Relaxed structures: Pm-3m RuAl(100) on Cmcm Sr2Ta2O7(010)

8 cells of RuAl(100) on 3 of Sr2Ta2O7(010), with [010] along [001]; the film is strained by −0.4% and −4.5% in the plane and +2.7% along its normal. The learned potential PET-MAD placed the film on the substrate, for up to three pairs of terminations. DFT then relaxed up to 6 Å on each side of the interface, with the rest of the substrate held and the rest of the film rigid, and the same atoms of each slab alone.

The interface (32 Al, 84 O, 32 Ru, 24 Sr and 24 Ta atoms), relaxed in r2SCAN+rVV10:
196
Lattice="0 5.6893 0 -11.8646 0 0 0 0 50.4" pbc="T T F"
O -9.886 2.858 6.696
O -5.931 2.858 6.696
O -1.976 2.858 6.696
O -9.887 5.657 6.708
O -5.932 5.657 6.708
O -1.977 5.657 6.708
Sr -7.91 4.257 7.201
Sr -3.955 4.257 7.201
Sr 0 4.257 7.201
Ta -9.885 1.418 7.814
Ta -5.931 1.418 7.814
Ta -1.976 1.418 7.814
O -7.909 1.422 8.177
O -3.954 1.422 8.177
O 0 1.422 8.177
O -9.888 0.03 9.545
O -5.933 0.03 9.545
O -1.978 0.03 9.545
O -9.89 2.824 9.536
O -5.935 2.824 9.536
O -1.98 2.824 9.536
Sr -11.859 1.424 10.781
Sr -7.904 1.424 10.781
Sr -3.95 1.424 10.781
Ta -9.882 4.268 10.768
Ta -5.928 4.268 10.768
Ta -1.973 4.268 10.768
O -7.91 4.267 10.977
O -3.955 4.267 10.977
O 0 4.267 10.977
O -9.887 0 12.258
O -5.932 0 12.258
O -1.977 0 12.258
O -9.887 2.845 12.258
O -5.932 2.845 12.258
O -1.977 2.845 12.258
O -7.91 1.422 13.54
O -3.955 1.422 13.54
O 0 1.422 13.54
Sr -7.91 4.267 13.713
Sr -3.955 4.267 13.713
Sr 0 4.267 13.713
Ta -9.887 1.422 13.755
Ta -5.932 1.422 13.755
Ta -1.977 1.422 13.755
O -9.887 2.893 14.963
O -5.932 2.893 14.963
O -1.977 2.893 14.963
O -9.887 5.641 14.963
O -5.932 5.641 14.963
O -1.977 5.641 14.963
O -7.91 4.267 16.323
O -3.955 4.267 16.323
O 0 4.267 16.323
Ta -9.887 4.267 16.609
Ta -5.932 4.267 16.609
Ta -1.977 4.267 16.609
O -9.887 2.907 17.881
O -5.932 2.907 17.881
O -1.977 2.907 17.881
O -9.887 5.627 17.881
O -5.932 5.627 17.881
O -1.977 5.627 17.881
Sr -7.91 1.422 18.047
Sr -3.955 1.422 18.047
Sr 0 1.422 18.047
Sr -9.887 4.267 20.063
Sr -5.932 4.267 20.063
Sr -1.977 4.267 20.063
O -7.91 0.062 20.229
O -3.955 0.062 20.229
O 0 0.062 20.229
O -7.91 2.783 20.229
O -3.955 2.783 20.229
O 0 2.783 20.229
Ta -7.91 1.422 21.5
Ta -3.955 1.422 21.5
Ta 0 1.422 21.5
O -9.887 1.422 21.787
O -5.932 1.422 21.787
O -1.977 1.422 21.787
O -7.91 0.048 23.146
O -3.955 0.048 23.146
O 0 0.048 23.146
O -7.91 2.796 23.146
O -3.955 2.796 23.146
O 0 2.796 23.146
Sr -9.887 1.422 24.396
Sr -5.932 1.422 24.396
Sr -1.977 1.422 24.396
Ta -7.91 4.267 24.354
Ta -3.955 4.267 24.354
Ta 0 4.267 24.354
O -9.887 4.267 24.57
O -5.932 4.267 24.57
O -1.977 4.267 24.57
O -7.91 0 25.851
O -3.955 0 25.851
O 0 0 25.851
O -7.91 2.845 25.851
O -3.955 2.845 25.851
O 0 2.845 25.851
Ta -7.91 1.422 27.245
O -1.978 1.422 27.175
Sr -9.9 4.267 27.222
Sr -5.919 4.267 27.222
O -9.9 1.421 27.289
O -5.92 1.423 27.29
Ta -3.932 1.422 27.277
Ta -0.023 1.422 27.276
Sr -1.978 4.267 27.259
O -7.912 2.849 28.605
O -7.908 5.684 28.604
O -3.836 2.855 28.681
O -0.117 2.856 28.68
O -3.839 5.676 28.68
O -0.117 5.677 28.68
O -9.868 4.269 29.779
O -5.952 4.263 29.778
Ta -7.909 4.267 30.059
Ta -11.829 4.267 30.175
Ta -3.99 4.267 30.176
Sr -9.807 1.422 30.282
Sr -6.011 1.424 30.279
O -1.977 4.267 30.299
Sr -1.973 1.423 30.396
O -7.908 0.008 31.334
O -7.91 2.836 31.334
O -11.529 2.846 31.436
O -4.29 2.845 31.437
O -11.531 5.688 31.436
O -4.293 5.687 31.436
Al -7.91 2.845 33.178
Al -10.998 2.851 33.233
Al -4.823 2.85 33.233
Al -10.998 5.683 33.233
Al -7.91 5.689 33.178
Al -4.824 5.683 33.234
Al -1.978 2.855 33.59
Al -1.978 5.678 33.59
Ru -9.422 1.422 34.552
Ru -6.399 1.422 34.553
Ru -9.413 4.267 34.59
Ru -6.408 4.266 34.591
Ru -3.488 1.422 34.81
Ru -0.469 1.422 34.809
Ru -3.497 4.267 34.815
Ru -0.46 4.266 34.815
Al -7.91 0.005 36.153
Al -7.911 2.839 36.153
Al -10.809 0.004 36.262
Al -5.012 0.004 36.263
Al -10.809 2.84 36.262
Al -5.012 2.84 36.263
Al -1.978 2.846 36.348
Al -1.978 5.687 36.348
Ru -9.361 1.422 37.769
Ru -6.46 1.422 37.769
Ru -3.487 1.422 37.805
Ru -0.469 1.422 37.805
Ru -9.363 4.267 37.771
Ru -6.458 4.266 37.771
Ru -3.488 4.267 37.809
Ru -0.468 4.266 37.808
Al -10.877 -0.001 39.283
Al -7.911 -0.001 39.283
Al -4.944 -0.001 39.283
Al -1.978 -0.001 39.283
Al -10.877 2.844 39.283
Al -7.911 2.844 39.283
Al -4.944 2.844 39.283
Al -1.978 2.844 39.283
Ru -9.392 1.422 40.8
Ru -6.426 1.422 40.8
Ru -3.46 1.422 40.8
Ru -0.494 1.422 40.8
Ru -9.392 4.267 40.8
Ru -6.426 4.267 40.8
Ru -3.46 4.267 40.8
Ru -0.494 4.267 40.8
Al -10.875 0 42.306
Al -7.908 0 42.306
Al -4.942 0 42.306
Al -1.976 0 42.306
Al -10.875 2.845 42.306
Al -7.908 2.845 42.306
Al -4.942 2.845 42.306
Al -1.976 2.845 42.306
Ru -9.391 1.423 43.763
Ru -6.425 1.423 43.763
Ru -3.459 1.423 43.763
Ru -0.493 1.423 43.763
Ru -9.391 4.267 43.763
Ru -6.425 4.267 43.763
Ru -3.459 4.267 43.763
Ru -0.493 4.267 43.763

The strained slab of Pm-3m RuAl(100) alone (32 Al and 32 Ru atoms), relaxed in r2SCAN+rVV10:
64
Lattice="0 5.6893 0 -11.8646 0 0 0 0 24" pbc="T T F"
Al -10.878 2.843 6.831
Al -7.912 2.843 6.831
Al -4.946 2.843 6.831
Al -1.98 2.843 6.831
Al -10.878 5.688 6.831
Al -7.912 5.688 6.831
Al -4.946 5.688 6.831
Al -1.98 5.688 6.831
Ru -9.395 1.421 8.122
Ru -6.429 1.421 8.122
Ru -3.463 1.421 8.122
Ru -0.496 1.421 8.122
Ru -9.395 4.265 8.122
Ru -6.429 4.265 8.122
Ru -3.463 4.265 8.122
Ru -0.496 4.265 8.122
Al -10.878 2.843 9.691
Al -7.912 2.843 9.691
Al -4.946 2.843 9.691
Al -1.98 2.843 9.691
Al -10.878 5.688 9.691
Al -7.912 5.688 9.691
Al -4.946 5.688 9.691
Al -1.98 5.688 9.691
Ru -9.395 1.421 11.205
Ru -6.429 1.421 11.205
Ru -3.463 1.421 11.205
Ru -0.496 1.421 11.205
Ru -9.395 4.265 11.205
Ru -6.429 4.265 11.205
Ru -3.463 4.265 11.205
Ru -0.496 4.265 11.205
Al -10.878 2.843 12.706
Al -7.912 2.843 12.706
Al -4.946 2.843 12.706
Al -1.98 2.843 12.706
Al -10.878 5.688 12.706
Al -7.912 5.688 12.706
Al -4.946 5.688 12.706
Al -1.98 5.688 12.706
Ru -9.394 1.421 14.222
Ru -6.428 1.421 14.222
Ru -3.461 1.421 14.222
Ru -0.495 1.421 14.222
Ru -9.394 4.266 14.222
Ru -6.428 4.266 14.222
Ru -3.461 4.266 14.222
Ru -0.495 4.266 14.222
Al -10.876 2.844 15.728
Al -7.91 2.844 15.728
Al -4.944 2.844 15.728
Al -1.978 2.844 15.728
Al -10.876 5.688 15.728
Al -7.91 5.688 15.728
Al -4.944 5.688 15.728
Al -1.978 5.688 15.728
Ru -9.393 1.422 17.185
Ru -6.427 1.422 17.185
Ru -3.46 1.422 17.185
Ru -0.494 1.422 17.185
Ru -9.393 4.266 17.185
Ru -6.427 4.266 17.185
Ru -3.46 4.266 17.185
Ru -0.494 4.266 17.185

The interface (32 Al, 84 O, 32 Ru, 24 Sr and 24 Ta atoms), relaxed in r2SCAN+rVV10:
196
Lattice="0 5.6893 0 -11.8646 0 0 0 0 50.4" pbc="T T F"
O -9.886 2.858 6.635
O -5.931 2.858 6.635
O -1.976 2.858 6.635
O -9.887 5.657 6.647
O -5.932 5.657 6.647
O -1.977 5.657 6.647
Sr -7.91 4.257 7.14
Sr -3.955 4.257 7.14
Sr 0 4.257 7.14
Ta -9.885 1.418 7.753
Ta -5.931 1.418 7.753
Ta -1.976 1.418 7.753
O -7.909 1.422 8.117
O -3.954 1.422 8.117
O 0 1.422 8.117
O -9.888 0.03 9.484
O -5.933 0.03 9.484
O -1.978 0.03 9.484
O -9.89 2.824 9.475
O -5.935 2.824 9.475
O -1.98 2.824 9.475
Sr -11.859 1.424 10.72
Sr -7.904 1.424 10.72
Sr -3.95 1.424 10.72
Ta -9.882 4.268 10.708
Ta -5.928 4.268 10.708
Ta -1.973 4.268 10.708
O -7.91 4.267 10.916
O -3.955 4.267 10.916
O 0 4.267 10.916
O -9.887 0 12.198
O -5.932 0 12.198
O -1.977 0 12.198
O -9.887 2.845 12.198
O -5.932 2.845 12.198
O -1.977 2.845 12.198
O -7.91 1.422 13.479
O -3.955 1.422 13.479
O 0 1.422 13.479
Ta -9.887 1.422 13.694
Ta -5.932 1.422 13.694
Ta -1.977 1.422 13.694
Sr -7.91 4.267 13.653
Sr -3.955 4.267 13.653
Sr 0 4.267 13.653
O -9.887 2.893 14.903
O -5.932 2.893 14.903
O -1.977 2.893 14.903
O -9.887 5.641 14.903
O -5.932 5.641 14.903
O -1.977 5.641 14.903
O -7.91 4.267 16.262
O -3.955 4.267 16.262
O 0 4.267 16.262
Ta -9.887 4.267 16.548
Ta -5.932 4.267 16.548
Ta -1.977 4.267 16.548
O -9.887 2.907 17.82
O -5.932 2.907 17.82
O -1.977 2.907 17.82
O -9.887 5.627 17.82
O -5.932 5.627 17.82
O -1.977 5.627 17.82
Sr -7.91 1.422 17.986
Sr -3.955 1.422 17.986
Sr 0 1.422 17.986
Sr -9.887 4.267 20.002
Sr -5.932 4.267 20.002
Sr -1.977 4.267 20.002
O -7.91 0.062 20.168
O -3.955 0.062 20.168
O 0 0.062 20.168
O -7.91 2.783 20.168
O -3.955 2.783 20.168
O 0 2.783 20.168
Ta -7.91 1.422 21.439
Ta -3.955 1.422 21.439
Ta 0 1.422 21.439
O -9.887 1.422 21.726
O -5.932 1.422 21.726
O -1.977 1.422 21.726
O -7.91 0.048 23.085
O -3.955 0.048 23.085
O 0 0.048 23.085
O -7.91 2.796 23.085
O -3.955 2.796 23.085
O 0 2.796 23.085
Sr -9.887 1.422 24.335
Sr -5.932 1.422 24.335
Sr -1.977 1.422 24.335
Ta -7.91 4.267 24.293
Ta -3.955 4.267 24.293
Ta 0 4.267 24.293
O -9.887 4.267 24.509
O -5.932 4.267 24.509
O -1.977 4.267 24.509
O -7.91 0 25.79
O -3.955 0 25.79
O 0 0 25.79
O -7.91 2.845 25.79
O -3.955 2.845 25.79
O 0 2.845 25.79
O -9.88 1.424 27.09
O -5.939 1.423 27.09
O -1.977 1.421 27.129
Ta -11.856 1.422 27.242
Ta -3.963 1.422 27.242
Sr -1.977 4.267 27.215
Ta -7.91 1.422 27.275
Sr -9.866 4.267 27.251
Sr -5.953 4.267 27.251
O -11.84 2.879 28.5
O -3.98 2.878 28.5
O -11.836 5.662 28.506
O -3.983 5.662 28.506
O -7.909 2.862 28.557
O -7.909 5.674 28.56
O -1.977 4.272 29.777
O -9.873 4.264 29.884
O -5.945 4.265 29.883
Ta -3.946 4.264 30.11
Ta -0.009 4.264 30.11
Ta -7.909 4.264 30.216
Sr -1.977 1.412 30.651
Sr -9.926 1.419 30.808
Sr -5.893 1.418 30.799
O -3.901 0.016 31.279
O -0.054 0.015 31.279
O -3.896 2.82 31.274
O -0.059 2.82 31.274
O -7.907 2.85 31.446
O -7.908 5.675 31.449
Ru -3.556 2.84 33.354
Ru -0.394 2.84 33.354
Ru -3.554 5.685 33.355
Ru -0.398 5.685 33.355
Ru -9.183 2.946 33.454
Ru -6.634 2.944 33.453
Ru -9.184 5.579 33.454
Ru -6.631 5.58 33.452
Al -1.976 1.419 34.747
Al -10.798 1.417 34.797
Al -5.018 1.418 34.797
Al -1.976 4.262 34.771
Al -10.861 4.263 34.882
Al -4.956 4.262 34.881
Al -7.907 1.417 35.023
Al -7.907 4.263 35.12
Ru -3.445 0.009 36.331
Ru -0.506 0.009 36.331
Ru -3.445 2.827 36.331
Ru -0.506 2.827 36.331
Ru -9.43 0.005 36.437
Ru -6.385 0.005 36.438
Ru -9.43 2.831 36.437
Ru -6.386 2.83 36.437
Al -10.91 1.418 37.937
Al -7.908 1.418 37.942
Al -4.905 1.418 37.937
Al -1.976 1.418 37.915
Al -10.913 4.262 37.926
Al -7.908 4.262 37.939
Al -4.902 4.262 37.926
Al -1.975 4.262 37.895
Ru -9.391 2.84 39.435
Ru -6.425 2.84 39.435
Ru -3.458 2.84 39.435
Ru -0.492 2.84 39.435
Ru -9.391 5.685 39.435
Ru -6.425 5.685 39.435
Ru -3.458 5.685 39.435
Ru -0.492 5.685 39.435
Al -10.873 1.417 40.927
Al -7.907 1.417 40.927
Al -4.941 1.417 40.927
Al -1.975 1.417 40.927
Al -10.873 4.262 40.927
Al -7.907 4.262 40.927
Al -4.941 4.262 40.927
Al -1.975 4.262 40.927
Ru -9.39 2.839 42.481
Ru -6.424 2.839 42.481
Ru -3.458 2.839 42.481
Ru -0.491 2.839 42.481
Ru -9.39 5.684 42.481
Ru -6.424 5.684 42.481
Ru -3.458 5.684 42.481
Ru -0.491 5.684 42.481
Al -10.873 1.42 43.816
Al -7.907 1.42 43.816
Al -4.94 1.42 43.816
Al -1.974 1.42 43.816
Al -10.873 4.265 43.816
Al -7.907 4.265 43.816
Al -4.94 4.265 43.816
Al -1.974 4.265 43.816

The strained slab of Pm-3m RuAl(100) alone (32 Al and 32 Ru atoms), relaxed in r2SCAN+rVV10:
64
Lattice="0 5.6893 0 -11.8646 0 0 0 0 24" pbc="T T F"
Ru -9.586 0.148 6.794
Ru -3.655 0.148 6.793
Ru -9.195 2.685 6.793
Ru -3.262 2.684 6.793
Ru -6.62 2.993 6.793
Ru -0.688 2.992 6.793
Ru -6.229 5.529 6.794
Ru -0.295 5.529 6.793
Al -7.838 1.343 8.298
Al -1.906 1.343 8.297
Al -10.942 1.489 8.298
Al -5.009 1.489 8.298
Al -10.805 4.188 8.298
Al -4.872 4.188 8.298
Al -7.976 4.333 8.298
Al -2.043 4.334 8.297
Ru -9.414 0.012 9.784
Ru -3.481 0.012 9.784
Ru -9.367 2.82 9.784
Ru -3.434 2.82 9.783
Ru -6.447 2.857 9.784
Ru -0.515 2.857 9.783
Ru -6.401 5.664 9.784
Ru -0.469 5.664 9.784
Al -10.885 1.426 11.312
Al -7.897 1.406 11.312
Al -4.952 1.426 11.312
Al -1.964 1.406 11.312
Al -10.863 4.25 11.312
Al -7.919 4.271 11.312
Al -4.93 4.25 11.312
Al -1.986 4.271 11.312
Ru -9.391 2.838 12.813
Ru -6.425 2.838 12.813
Ru -3.459 2.838 12.813
Ru -0.492 2.838 12.813
Ru -9.391 5.683 12.813
Ru -6.425 5.683 12.813
Ru -3.459 5.683 12.813
Ru -0.492 5.683 12.813
Al -10.873 1.416 14.304
Al -7.907 1.416 14.304
Al -4.941 1.416 14.304
Al -1.975 1.416 14.304
Al -10.873 4.26 14.304
Al -7.907 4.26 14.304
Al -4.941 4.26 14.304
Al -1.975 4.26 14.304
Ru -9.39 2.838 15.858
Ru -6.424 2.838 15.858
Ru -3.458 2.838 15.858
Ru -0.492 2.838 15.858
Ru -9.39 5.682 15.858
Ru -6.424 5.682 15.858
Ru -3.458 5.682 15.858
Ru -0.492 5.682 15.858
Al -10.873 1.419 17.194
Al -7.907 1.419 17.194
Al -4.941 1.419 17.194
Al -1.974 1.419 17.194
Al -10.873 4.263 17.194
Al -7.907 4.263 17.194
Al -4.941 4.263 17.194
Al -1.974 4.263 17.194
